Relaxed surfaces of LiLa3Y3Al3Se14 (P1)

Miller indices refer to the conventional cell with roughly a = 6.5 Å, b = 10.1 Å, c = 10.2 Å, alpha = 118.6°, beta = 90.1°, gamma = 90.2°. A slab's termination, or an adsorbate's site, needn't be the most stable one. Unless it was free, the lattice is the bulk crystal's, which may come from another functional.

A (001) slab (6 Al, 6 La, 2 Li, 28 Se and 6 Y atoms), relaxed in r2SCAN+rVV10 with the first 22 atoms held:
48
Lattice="6.4537 0 0 -0.0349 10.0978 0 0 0 32.9056" pbc="T T F"
Se 3.444 0.486 12.763
Se 1.582 7.134 12.83
Se 1.414 3.444 13.115
La 5.12 8.241 13.399
Y 5.174 2.543 13.881
Se 4.598 5.323 14.078
Se 0.122 0.285 14.909
Al 2.479 0.297 14.924
La 1.901 5.472 15.373
Se 3.351 8.408 15.874
Se 3.377 2.141 16.119
Se 0.091 3.444 16.786
Se 0.149 7.267 17.113
La 5.148 0.062 17.538
Se 3.276 5.333 18.047
Al 5.64 5.287 18.005
Se 1.551 0.123 18.77
Y 1.912 2.988 18.972
Y 1.893 7.363 19.543
Se 4.515 2.05 19.74
Se 0.199 5.106 20.143
Se 4.478 8.542 20.053
Se 6.412 8.004 8.005
Se 0.077 2.154 8.243
La 5.48 4.985 8.741
Se 3.25 0.121 8.895
Al 5.618 0.013 8.974
Se 1.714 5.056 9.729
Y 1.847 8.059 10.089
Y 1.934 2.085 10.5
Se 4.49 6.918 10.776
Se 4.536 3.363 11.078
Se 0.126 10.055 11.182
Al 3.102 5.205 11.975
Li 6.414 5.219 12.035
Al 3.004 0.317 20.767
Li 6.354 0.363 20.948
Se 1.694 2.219 21.796
Se 3.284 5.673 21.796
Se 1.393 8.707 22.038
La 5.027 3.434 22.505
Y 5.009 7.655 22.836
Se 4.927 0.449 23.221
Al 2.344 5.584 24.05
Se 6.427 5.574 24.058
La 2.254 0.504 24.192
Se 3.147 3.431 24.887
Se 3.211 7.671 25.008

A (001) slab (6 Al, 6 La, 2 Li, 28 Se and 6 Y atoms), relaxed in r2SCAN+rVV10 with the first 26 atoms held:
48
Lattice="6.4537 0 0 -0.0349 10.0978 0 0 0 33.64" pbc="T T F"
Se 0.198 2.062 12.171
La 5.162 4.955 12.596
Se 3.325 0.128 13.104
Al 5.689 0.083 13.063
Se 1.565 5.016 13.828
Y 1.926 7.881 14.029
Y 1.942 2.158 14.6
Se 4.529 6.943 14.798
Se 4.527 3.337 15.11
Se 0.213 9.999 15.2
Al 3.082 5.213 15.977
Li 6.405 5.205 15.952
Se 3.444 0.486 16.786
Se 1.582 7.134 16.854
Se 1.414 3.444 17.139
La 5.12 8.241 17.423
Y 5.174 2.543 17.905
Se 4.598 5.323 18.102
Se 0.122 0.285 18.933
Al 2.479 0.297 18.948
La 1.901 5.472 19.397
Se 3.351 8.408 19.898
Se 3.377 2.141 20.143
Se 0.091 3.444 20.81
Se 0.149 7.267 21.137
La 5.148 0.062 21.562
Se 3.738 5.436 7.749
Se 1.299 8.406 8.182
La 5.133 3.045 8.818
Se 4.677 0.248 9.006
Y 5.351 7.617 9.109
Al 2.585 5.384 9.818
Se 0.231 5.197 9.972
La 1.985 10.075 10.351
Se 3.251 3.299 10.888
Se 3.383 7.11 11.216
Se 0.068 8.279 11.902
Se 3.411 5.295 22.066
Al 5.789 5.268 22.151
Se 1.489 0.1 22.714
Y 1.922 3.039 23.12
Y 2.024 7.412 23.192
Se 4.644 2.131 23.691
Se 0.455 5.283 24.249
Se 4.303 8.596 24.432
Al 3.11 0.529 24.595
Li 6.28 0.581 24.935
Se 1.717 1.882 25.84

A (100) slab (6 Al, 6 La, 2 Li, 28 Se and 6 Y atoms), relaxed in r2SCAN+rVV10 with the first 19 atoms held:
48
Lattice="10.0979 0 0 -4.8929 8.9665 0 0 0 29.455" pbc="T T F"
Se 5.345 0.8 12.043
Se -3.193 7.773 13.143
Se 3.299 8.086 13.13
Se 0.08 2.111 13.218
La 2.996 1.43 13.748
Y 7.395 1.912 13.784
La 4.914 5.569 13.762
Al 0.041 6.035 14.274
Li 5.16 8.921 15.017
Se 5.133 2.935 15.181
Se -1.806 4.813 15.167
Se 2.017 5.139 15.24
Se -0.144 8.169 15.293
Se 8.288 1.137 16.478
Se 4.966 6.792 16.622
Se 1.879 0.851 16.658
La 0.216 3.393 16.979
Y -2.269 6.992 16.995
Y 2.107 7.563 16.993
Al 0.085 6.104 8.256
Se -1.825 4.901 8.63
Se 2.087 5.116 8.705
Se -0.051 8.316 8.794
Li -4.824 8.861 8.781
Se 8.374 1.109 9.989
Se 1.915 0.884 10.237
Se 5.029 6.796 10.203
La 0.198 3.364 10.479
Y -2.238 7.104 10.514
Y 2.227 7.552 10.484
Al 5.161 2.97 11.299
Al 5.166 8.944 11.622
Se 3.167 3.943 11.926
Se 7.035 4.144 11.936
Se 0.108 6.079 11.896
Al 5.124 2.954 17.494
Se 5.198 0.698 18.333
Se 3.116 3.984 18.348
Se 7.058 4.144 18.338
Se 0.061 6.049 18.345
Al 5.18 8.934 18.256
Se 3.264 7.992 19.627
Se -0.003 2.086 19.721
Se -3.122 7.77 19.663
Y 7.264 1.778 19.792
La 2.943 1.546 19.917
La 5.025 5.539 19.879
Se 5.222 2.9 21.392

A (010) slab (12 Al, 12 La, 4 Li, 56 Se and 12 Y atoms), relaxed in r2SCAN+rVV10 with the first 50 atoms held:
96
Lattice="10.2146 0 0 -0.0179 12.9074 0 0 0 33.387" pbc="T T F"
Se 6.643 6.251 12.114
Se 6.634 12.705 12.114
Se 8.282 3.051 12.522
Se 8.273 9.505 12.522
Se 1.84 2.998 12.942
Se 1.831 9.452 12.942
Y 4.559 4.503 13.362
Y 4.55 10.957 13.362
Al 10.066 3.96 13.811
Se 10.07 6.317 13.794
Al 10.057 10.414 13.811
Se 10.061 12.771 13.794
Se 4.679 1.919 14.642
Se 4.67 8.372 14.642
La 7.662 1.288 14.857
La 7.653 7.742 14.857
Y 1.846 1.268 15.283
Y 1.837 7.722 15.283
Se 6.605 4.884 15.501
Se 6.596 11.338 15.501
Se 2.945 5.029 15.707
Se 2.936 11.483 15.707
Se 9.901 3.062 16.002
Se 9.892 9.515 16.002
Li 4.837 0.041 16.684
Al 4.815 3.364 16.703
Li 4.828 6.495 16.684
Al 4.806 9.817 16.703
Se 9.935 6.348 17.465
Se 9.926 12.802 17.465
Se 6.681 1.92 17.657
Se 6.672 8.374 17.657
Se 3.004 1.846 17.818
Se 2.995 8.299 17.818
Y 7.8 4.524 18.112
Y 7.791 10.978 18.112
La 1.935 4.541 18.569
La 1.926 10.995 18.569
Se 4.963 4.864 18.809
Se 4.954 11.318 18.809
Al 9.756 0.799 19.668
Se 9.738 3.163 19.727
Al 9.747 7.252 19.668
Se 9.729 9.616 19.727
La 4.998 1.326 20.054
La 4.989 7.78 20.054
Se 7.785 6.237 20.533
Se 7.776 12.691 20.533
Se 1.265 6.293 20.978
Se 1.256 12.746 20.978
Li 10.093 2.903 8.06
Al 0.014 9.491 8.425
Se 4.927 12.485 8.616
Se 4.95 5.946 8.67
Se 2.002 8.41 8.669
Se 8.242 8.446 8.746
Se 2.012 1.985 8.796
Se 8.132 1.644 9.03
Se 0.137 11.699 9.092
Y 2.75 4.41 9.735
Se 10.183 5.009 9.668
Y 2.879 10.941 9.703
La 7.358 11.182 9.791
La 7.308 4.311 9.89
Al 4.891 7.099 10.748
Al 4.865 0.663 10.753
Se 4.997 9.493 10.834
La 0.156 1.376 11.005
Se 4.882 3.007 10.97
La 0.086 7.584 11.157
Se 2.929 6.307 11.874
Se 2.9 12.703 11.86
Se 3.014 9.56 21.309
Se 2.921 3.028 21.482
Se 6.743 9.565 21.601
Se 6.74 3.152 21.749
Y 9.314 4.607 22.086
Y 9.484 10.982 22.478
Se 4.856 12.731 22.613
Al 4.795 10.383 22.719
Al 4.685 3.884 22.831
Se 4.599 6.273 22.759
La 2.371 0.919 23.647
Se 9.522 8.32 23.552
Y 6.81 7.755 23.683
La 2.24 8.16 23.75
Y 6.916 1.329 23.88
Se 9.911 2.481 24.056
Se 1.576 11.108 24.237
Se 8.077 11.994 24.566
Se 4.609 2.704 24.903
Se 7.875 5.315 24.853
Se 4.847 9.345 24.861
Al 10.019 4.489 25.226
Li 9.589 7.209 25.734
Se 1.495 5.841 25.849

A (01-1) slab (12 Al, 12 La, 4 Li, 56 Se and 12 Y atoms), relaxed in r2SCAN+rVV10 with the first 52 atoms held:
96
Lattice="10.3678 0 0 -0.0611 12.9073 0 0 0 33.1118" pbc="T T F"
Se 6.932 2.979 12.059
Se 6.901 9.433 12.059
Se 8.582 6.183 12.349
Se 8.551 12.637 12.349
Se 1.951 6.309 12.597
Se 1.92 12.762 12.597
Y 4.94 1.24 13.276
Y 4.909 7.693 13.276
Al -0.002 0.75 13.579
Se 10.295 3.114 13.597
Al -0.033 7.204 13.579
Se 10.265 9.568 13.597
Se 5.132 5.001 14.44
Se 5.102 11.454 14.44
Y 7.976 4.486 14.603
Y 7.945 10.939 14.603
La 2.164 4.5 15.06
La 2.133 10.953 15.06
Se 6.955 1.896 15.366
Se 6.924 8.35 15.366
Se 3.371 1.808 15.581
Se 3.34 8.262 15.581
Se 10.117 6.241 15.739
Se 10.087 12.694 15.739
Li 5.299 0.01 16.559
Al 5.257 3.333 16.553
Li 5.268 6.464 16.559
Al 5.227 9.786 16.553
Se 0.263 3.041 17.348
Se 0.233 9.494 17.348
Se 7.207 4.86 17.462
Se 7.177 11.313 17.462
Se 3.528 4.825 17.774
Se 3.497 11.278 17.774
La 8.321 1.267 18.027
La 8.29 7.721 18.027
La 2.496 1.282 18.446
La 2.465 7.736 18.446
Se 5.415 1.887 18.642
Se 5.385 8.341 18.642
Al 0.084 3.947 19.543
Se 0.091 6.304 19.541
Al 0.053 10.401 19.543
Se 0.06 12.757 19.541
Y 5.597 4.491 19.838
Y 5.566 10.944 19.838
Se 8.496 3.039 20.538
Se 8.465 9.493 20.538
Se 1.862 2.99 20.792
Se 1.832 9.444 20.792
Se 3.513 6.194 21.083
Se 3.482 12.647 21.083
Li 0.016 5.369 7.742
Al 0.005 10.257 8.149
Se 0.036 7.953 8.207
Se 5.26 2.844 8.583
Se 5.206 9.105 8.638
Se 1.982 11.227 8.78
Se 2.068 4.782 8.931
Se 8.443 4.766 9.068
Se 8.463 11.076 9.078
La 2.882 1.37 9.572
La 2.813 7.54 9.624
La 7.6 1.364 9.747
La 7.629 7.593 9.747
Se 0.071 1.618 9.86
Al 5.151 3.875 10.732
Al 5.105 10.274 10.721
Se 5.131 12.67 10.716
Se 5.198 6.228 10.822
Y 0.157 4.312 10.929
Y 0.245 11.182 11.167
Se 3.237 3.049 11.937
Se 3.127 9.511 11.87
Se 7.196 6.356 21.093
Se 7.261 12.78 21.303
Y 10.078 1.184 21.937
Se 5.194 9.478 22.228
Al 5.313 0.595 22.429
Se 5.424 3.006 22.411
Al 5.273 7.145 22.351
Y 0.074 7.874 22.353
Y 3.148 4.427 23.177
Y 2.84 10.745 23.205
Se 0.345 5.223 23.446
La 7.631 4.92 23.537
La 7.605 10.655 23.453
Se 0.102 11.782 23.469
Se 8.295 7.938 24.157
Se 1.95 8.454 24.237
Se 5.063 6.06 24.464
Se 5.123 12.307 24.463
Se 8.738 2.128 24.58
Al 0.328 3.312 24.673
Se 2.309 2.265 24.973
Li 0.428 0.5 25.272

A (11-1) slab (6 Al, 6 La, 2 Li, 28 Se and 6 Y atoms), relaxed in r2SCAN+rVV10 with the first 15 atoms held:
48
Lattice="10.3678 0 0 -5.1001 10.8654 0 0 0 26.3548" pbc="T T F"
Se 8.397 4.068 12.014
Se 5.146 1.538 12.09
Se 1.709 3.838 12.228
Y 0.297 9.587 12.433
Al -0.02 5.707 12.701
Al 5.239 9.634 13.007
Se 8.356 0.091 13.142
Se 1.725 0.365 13.096
Se -1.718 7.516 13.149
Se 1.866 7.395 13.348
Se 4.974 5.242 13.409
Y -0.36 2.378 13.724
Al 5.154 2.939 13.986
Se -0.178 4.889 15.105
Se 5.457 8.471 15.066
Se -3.334 7.758 7.786
Se 3.282 7.098 7.94
Al 5.38 6.209 8.064
Se 4.978 1.521 8.221
Y 4.828 9.377 8.802
Al 0.064 10.256 8.956
Se -0.137 1.3 9.268
Se 5.743 4.638 9.703
Se 2.092 9.703 9.938
Se 0.192 6.329 10.115
Se -1.717 9.526 10.216
La 7.378 1.902 10.268
Li -0.036 3.867 10.332
La 2.636 1.53 10.538
Y -2.536 6.627 10.639
La 3.102 6.168 11.04
Se 5.377 8.171 11.152
Se 0.026 10.344 15.106
Se 3.215 2.585 15.336
Se 7.163 2.717 15.256
La 7.216 5.87 15.536
Li -0.041 7.637 15.482
La 2.915 5.62 15.701
Y -2.858 10.511 15.955
La 3.011 10.278 16.096
Se -0.016 1.274 16.271
Se -1.923 8.003 17.168
Y 5.193 2.265 17.322
Se 1.767 7.794 17.294
Se 5.16 5.068 17.505
Al -0.045 9.611 17.668
Se 3.358 0.387 18.376
Se 6.815 0.29 18.503

A (10-1) slab (6 Al, 6 La, 2 Li, 28 Se and 6 Y atoms), relaxed in r2SCAN+rVV10 with the first 21 atoms held:
48
Lattice="10.0979 0 0 -4.9152 11.0294 0 0 0 26.1449" pbc="T T F"
Al -0.003 1.844 11.211
Se 0.102 4.454 11.205
Se -1.784 7.785 11.206
Se 4.988 10.242 11.228
Y -2.246 10.622 11.413
Y 7.418 4.624 11.781
La 3.018 4.212 12.034
Se 5.156 6.271 12.316
Se 8.215 1.977 12.885
Se 1.723 1.731 13.078
Se 0.094 10.669 13.067
La 0.238 7.695 13.506
Li -0.022 3.758 13.927
Al 5.159 7.655 14.223
Se -3.098 9.154 14.263
Se -1.788 5.571 14.419
Se 3.169 8.952 14.401
Se 4.771 3.309 14.591
Se 1.901 5.445 14.733
La 9.83 0.305 14.87
Al 4.956 0.982 15.013
Se 0.089 6.82 7.663
La 0.173 4.074 8.456
Li 0.124 0.323 8.895
Se 3.22 5.233 8.896
Se 6.997 5.441 8.889
Se 8.371 1.828 9.134
Al 5.19 4.053 9.166
Se -0.198 10.514 9.308
Se 1.933 1.791 9.541
Al 0.021 8.156 9.57
La 4.91 7.565 9.877
Se 2.061 8.086 10.919
Y 6.962 0.056 11.013
Se 5.344 2.657 10.983
Y 7.176 3.829 16.19
Se 5.296 6.309 16.196
Se 6.982 0.947 16.272
Se 3.062 0.588 16.446
Y 2.537 3.341 16.41
Se -0.197 2.995 16.489
Se 0.059 8.022 16.557
Y -2.799 8.185 16.905
La 3.002 7.899 17.139
Al 0.051 5.582 17.203
Se 5.163 9.777 17.626
Se -2.075 5.627 18.257
Se 2.095 5.274 18.429

A (1-11) slab (6 Al, 6 La, 2 Li, 28 Se and 6 Y atoms), relaxed in r2SCAN+rVV10 with the first 23 atoms held:
48
Lattice="10.3678 0 0 -5.0389 10.8525 0 0 0 25.9566" pbc="T T F"
Se 5.151 2.627 11.006
La -1.965 7.06 11.03
Se 5.434 7.857 10.995
Se -1.753 10.117 11.036
Al 5.309 5.166 11.082
Y 2.59 7.42 11.313
Se 1.984 10.241 11.284
La 8.07 2.426 11.609
La 2.245 2.754 11.869
Se 0.077 0.695 12.111
Se 7.195 5.043 12.886
Se 3.611 5.268 12.943
Se 0.271 7.415 13.013
Y -0.101 10.231 13.394
Li 5.267 3.189 13.753
Se 3.634 8.573 14.035
Al 5.413 10.146 14.007
Se -3 8.806 14.146
Se 7.008 1.238 14.35
Se 0.418 3.716 14.419
Se 3.328 1.51 14.507
Y 5.626 6.561 14.712
Al 0.2 6.026 14.926
Se 5.355 0.535 7.695
Y 4.854 3.103 8.451
Se 2.171 1.816 8.717
Li 5.219 6.664 8.715
Se 8.899 1.193 8.759
Al 0.11 2.824 9.001
Se 6.98 4.981 9.061
Se 0.418 7.643 9.255
Se 3.31 5.318 9.379
Al 0.291 9.989 9.579
Y -4.337 10.424 9.812
Se -0.083 4.353 10.709
Se -0.094 0.552 16.036
La 8.269 3.14 16.124
Y 2.708 3.594 16.217
Se -1.853 6.15 16.157
Se 0.082 9.705 16.223
Se 5.419 4.049 16.268
Se 2.056 6.332 16.426
La 3.055 9.423 16.782
Al 5.227 1.263 16.853
La -2.818 9.733 16.914
Se 5.425 7.821 17.363
Se 7.229 1.239 18.144
Se 3.198 1.583 18.125
